Relaxed surfaces of Hf2N (P-3m1)

Miller indices refer to the conventional cell with roughly a = 3.2 Å, c = 5.2 Å. A slab's termination, or an adsorbate's site, needn't be the most stable one. Unless it was free, the lattice is the bulk crystal's, which may come from another functional.

A (01-11) slab (12 Hf and 6 N atoms), relaxed in r2SCAN:
18
Lattice="3.2245 0 0 -1.6122 5.8712 0 0 0 27.7027" pbc="T T F"
Hf 0 4.355 7.619
N 1.612 5.848 7.692
Hf 1.612 1.522 7.983
Hf 1.612 5.61 10.009
N 1.612 1.337 10.173
Hf 0 2.914 10.341
Hf 1.612 1.099 12.406
N 0 2.662 12.621
Hf 1.612 4.229 12.828
Hf 0 2.412 14.875
N 1.612 3.979 15.082
Hf 0 5.542 15.297
Hf 1.612 3.727 17.362
N 0 5.303 17.53
Hf 0 1.031 17.693
Hf 0 5.119 19.72
N 0 0.792 20.01
Hf 1.612 2.286 20.084

A (0001) slab (6 Hf and 3 N atoms), relaxed in r2SCAN:
9
Lattice="3.2245 0 0 -1.6122 2.7925 0 0 0 27.8879" pbc="T T F"
Hf 1.612 0.931 7.544
N 0 0 8.793
Hf 0 1.862 10.059
Hf 1.612 0.931 12.677
N 0 0 13.944
Hf 0 1.862 15.211
Hf 1.612 0.931 17.829
N 0 0 19.095
Hf 0 1.862 20.344

A (01-16) slab (26 Hf and 13 N atoms), relaxed in r2SCAN:
39
Lattice="3.2245 0 0 0 17.5327 0 0 0 26.7676" pbc="T T F"
Hf 1.612 1.286 7.697
Hf 0 3.898 8.393
N 0 17.454 8.485
Hf 1.612 6.582 9.19
N 1.612 2.664 9.34
Hf 1.612 16.317 9.441
Hf 0 9.267 9.987
N 0 5.344 10.131
Hf 0 1.396 10.294
Hf 1.612 11.976 10.766
N 1.612 8.014 10.929
Hf 1.612 4.068 11.061
N 0 10.7 11.714
Hf 0 14.632 11.654
Hf 0 6.757 11.862
Hf 1.612 17.27 12.415
N 1.612 13.356 12.547
Hf 1.612 9.446 12.653
Hf 0 2.387 13.301
N 0 16.011 13.384
Hf 0 12.103 13.467
Hf 1.612 5.044 14.115
N 1.612 1.134 14.22
Hf 1.612 14.753 14.353
Hf 0 7.733 14.905
N 0 3.79 15.053
Hf 0 17.39 15.113
Hf 1.612 10.422 15.706
N 1.612 6.476 15.838
Hf 1.612 2.514 16.001
Hf 0 13.094 16.474
N 0 9.146 16.636
Hf 0 5.223 16.781
Hf 1.612 15.705 17.326
N 1.612 11.826 17.428
Hf 1.612 7.908 17.578
N 0 14.569 18.282
Hf 0 10.593 18.375
Hf 1.612 13.204 19.071

A (11-23) slab (20 Hf and 10 N atoms), relaxed in r2SCAN:
30
Lattice="5.5849 0 0 2.7925 7.0758 0 0 0 26.1955" pbc="T T F"
Hf 2 0.771 7.674
N 5.79 6.048 7.953
Hf 6.573 4.048 8.246
Hf 7.548 6.901 8.82
N 2.741 4.856 9.055
Hf 3.69 2.82 9.31
Hf 4.626 5.773 9.858
N 5.601 3.777 10.128
Hf 0.943 1.724 10.444
Hf 1.87 4.693 11.148
N 2.814 2.656 11.331
Hf 3.731 0.626 11.627
Hf 4.68 3.588 12.198
N 5.582 1.56 12.515
Hf 3.726 6.613 12.796
Hf 1.859 2.492 13.4
N 2.795 0.469 13.68
Hf 6.49 5.517 13.998
Hf 4.647 1.404 14.569
N 2.771 6.449 14.864
Hf 3.715 4.412 15.047
Hf 1.85 0.306 15.751
N 5.569 5.328 16.068
Hf 6.544 3.332 16.337
Hf 7.48 6.285 16.885
N 2.844 4.249 17.141
Hf 3.622 2.204 17.375
Hf 4.597 5.057 17.95
N 5.38 3.057 18.243
Hf 0.792 1.258 18.522

A (01-12) slab (16 Hf and 8 N atoms), relaxed in r2SCAN:
24
Lattice="3.2245 0 0 0 7.6069 0 0 0 28.886" pbc="T T F"
Hf 1.612 1.589 7.664
N 0 0.005 7.793
Hf 1.612 6.153 8.167
Hf 0 3.618 9.434
N 1.612 2.054 9.732
Hf 0 0.495 10.074
Hf 1.612 5.67 11.261
N 0 4.115 11.613
Hf 1.612 2.549 11.903
Hf 0 0.092 13.191
N 1.612 6.144 13.485
Hf 0 4.598 13.797
Hf 1.612 2.147 15.089
N 0 0.6 15.401
Hf 1.612 6.652 15.695
Hf 0 4.195 16.983
N 1.612 2.629 17.273
Hf 0 1.075 17.625
Hf 1.612 6.25 18.812
N 0 4.691 19.154
Hf 1.612 3.127 19.452
Hf 0 0.592 20.719
N 1.612 6.74 21.093
Hf 0 5.156 21.222

A (01-13) slab (20 Hf and 10 N atoms), relaxed in r2SCAN:
30
Lattice="3.2245 0 0 -1.6122 9.8415 0 0 0 29.39" pbc="T T F"
Hf 1.612 1.467 7.673
N 1.612 9.802 8.108
Hf 0 8.454 8.76
Hf 0 3.853 8.97
N 1.612 2.397 9.597
Hf 0 0.927 10.232
Hf 1.612 6.224 10.478
N 0 4.773 11.031
Hf 1.612 3.307 11.615
Hf 0 8.593 11.867
N 1.612 7.127 12.508
Hf 0 5.66 13.114
Hf 0 1.133 13.362
N 0 9.502 13.955
Hf 1.612 8.053 14.546
Hf 1.612 3.499 14.844
N 0 2.05 15.435
Hf 1.612 0.577 16.028
Hf 0 5.892 16.276
N 1.612 4.425 16.882
Hf 0 2.959 17.523
Hf 1.612 8.245 17.775
N 0 6.779 18.359
Hf 1.612 5.328 18.912
Hf 1.612 0.783 19.158
N 1.612 9.155 19.792
Hf 0 7.699 20.42
Hf 0 3.098 20.63
N 1.612 1.75 21.282
Hf 0 0.244 21.717

A (01-15) slab (22 Hf and 11 N atoms), relaxed in r2SCAN:
33
Lattice="3.2245 0 0 -1.6122 14.8869 0 0 0 26.4416" pbc="T T F"
Hf 1.612 1.329 7.694
N 1.612 14.808 8.409
Hf 0 3.901 8.519
Hf 0 13.623 9.302
N 1.612 2.619 9.406
Hf 1.612 6.544 9.46
Hf 0 1.3 10.292
N 0 5.261 10.335
Hf 0 9.205 10.395
Hf 1.612 3.931 11.197
N 1.612 7.876 11.271
Hf 1.612 11.811 11.422
Hf 0 6.574 12.141
N 0 10.487 12.244
Hf 0 14.405 12.32
Hf 1.612 9.183 13.098
N 1.612 13.095 13.221
Hf 0 2.12 13.343
Hf 0 11.785 14.122
N 1.612 0.817 14.197
Hf 1.612 4.73 14.3
Hf 1.612 14.379 15.02
N 0 3.427 15.171
Hf 0 7.373 15.244
Hf 1.612 2.099 16.047
N 1.612 6.042 16.107
Hf 1.612 10.003 16.149
Hf 0 4.759 16.982
N 0 8.685 17.035
Hf 0 12.567 17.139
Hf 1.612 7.402 17.922
N 1.612 11.383 18.033
Hf 0 9.975 18.748

A (01-14) slab (20 Hf and 10 N atoms), relaxed in r2SCAN:
30
Lattice="3.2245 0 0 0 12.3061 0 0 0 27.0886" pbc="T T F"
Hf 1.612 1.372 7.69
N 0 12.226 8.297
Hf 0 3.895 8.687
Hf 1.612 10.977 9.103
N 1.612 2.544 9.478
Hf 1.612 6.473 9.831
Hf 0 1.157 10.287
N 0 5.107 10.606
Hf 0 8.992 11.085
Hf 1.612 3.721 11.35
N 1.612 7.596 11.784
Hf 1.612 11.508 12.174
Hf 0 6.223 12.538
N 0 10.136 12.986
Hf 0 1.76 13.34
Hf 1.612 8.746 13.749
N 1.612 0.37 14.103
Hf 1.612 4.282 14.551
Hf 0 11.303 14.915
N 0 2.91 15.305
Hf 0 6.785 15.738
Hf 1.612 1.514 16.004
N 1.612 5.399 16.483
Hf 1.612 9.349 16.802
Hf 0 4.033 17.257
N 0 7.962 17.61
Hf 0 11.834 17.986
Hf 1.612 6.61 18.402
N 1.612 10.586 18.792
Hf 0 9.134 19.398

A (02-25) slab (26 Hf and 13 N atoms), relaxed in r2SCAN:
39
Lattice="3.2245 0 0 -1.6122 17.3678 0 0 0 25.9144" pbc="T T F"
Hf 1.612 1.483 7.667
N 1.612 17.306 7.973
Hf 0 11.38 8.5
Hf 0 15.913 8.511
N 1.612 9.82 8.794
Hf 0 3.763 9.153
Hf 0 8.41 9.325
N 1.612 2.26 9.654
Hf 1.612 13.568 10.061
Hf 0 0.746 10.172
N 0 12.049 10.517
Hf 1.612 6.018 10.857
Hf 1.612 10.547 11.005
N 0 4.533 11.289
Hf 0 15.805 11.628
Hf 1.612 3.019 11.736
N 1.612 14.312 12.159
Hf 0 8.258 12.451
Hf 0 12.778 12.628
N 1.612 6.735 12.957
Hf 0 0.692 13.287
Hf 0 5.212 13.463
N 0 16.526 13.756
Hf 1.612 10.451 14.179
Hf 1.612 15.033 14.287
N 0 8.937 14.625
Hf 1.612 2.923 14.909
Hf 1.612 7.451 15.057
N 0 1.42 15.398
Hf 0 12.724 15.742
Hf 0 17.27 15.853
N 1.612 11.209 16.261
Hf 0 5.059 16.59
Hf 0 9.707 16.761
N 1.612 3.65 17.12
Hf 0 2.09 17.415
Hf 1.612 14.925 17.403
N 0 13.532 17.941
Hf 1.612 11.987 18.247

A (11-25) slab (24 Hf and 12 N atoms), relaxed in r2SCAN:
36
Lattice="5.5849 0 0 2.7925 9.5737 0 0 0 24.982" pbc="T T F"
Hf 0.94 0.832 7.694
N 5.77 2.804 7.879
Hf 4.814 4.666 8.037
Hf 6.412 8.929 8.444
N 2.746 1.371 8.646
Hf 1.963 3.44 8.917
Hf 3.715 7.593 9.284
N 5.554 0.092 9.422
Hf 4.602 2.087 9.644
Hf 6.512 6.195 10.094
N 5.555 8.268 10.332
Hf 1.829 0.724 10.628
Hf 3.746 4.875 10.961
N 2.798 6.906 11.2
Hf 7.443 8.942 11.361
Hf 6.522 3.525 11.846
N 5.601 5.569 12.054
Hf 4.655 7.608 12.283
Hf 3.722 2.179 12.699
N 2.777 4.218 12.928
Hf 1.855 6.262 13.136
Hf 0.934 0.845 13.621
N 5.58 2.881 13.782
Hf 4.631 4.912 14.021
Hf 6.548 9.063 14.354
N 2.822 1.519 14.65
Hf 1.865 3.592 14.888
Hf 3.775 7.7 15.338
N 5.616 0.121 15.56
Hf 4.662 2.194 15.698
Hf 6.415 6.347 16.065
N 5.631 8.416 16.336
Hf 1.965 0.858 16.538
Hf 3.563 5.121 16.945
N 2.607 6.983 17.103
Hf 7.438 8.955 17.288
